Relaxed crystal structures

YOsSi (Pnma), relaxed in r2SCAN:
{"group": "Pnma", "cell": {"a": 6.986, "b": 4.29, "c": 7.161}, "sites": [["Y", "4c", -0.0111, 0.25, 0.1844], ["Os", "4c", 0.1549, 0.25, 0.5661], ["Si", "4c", 0.3065, 0.25, 0.8913]]}
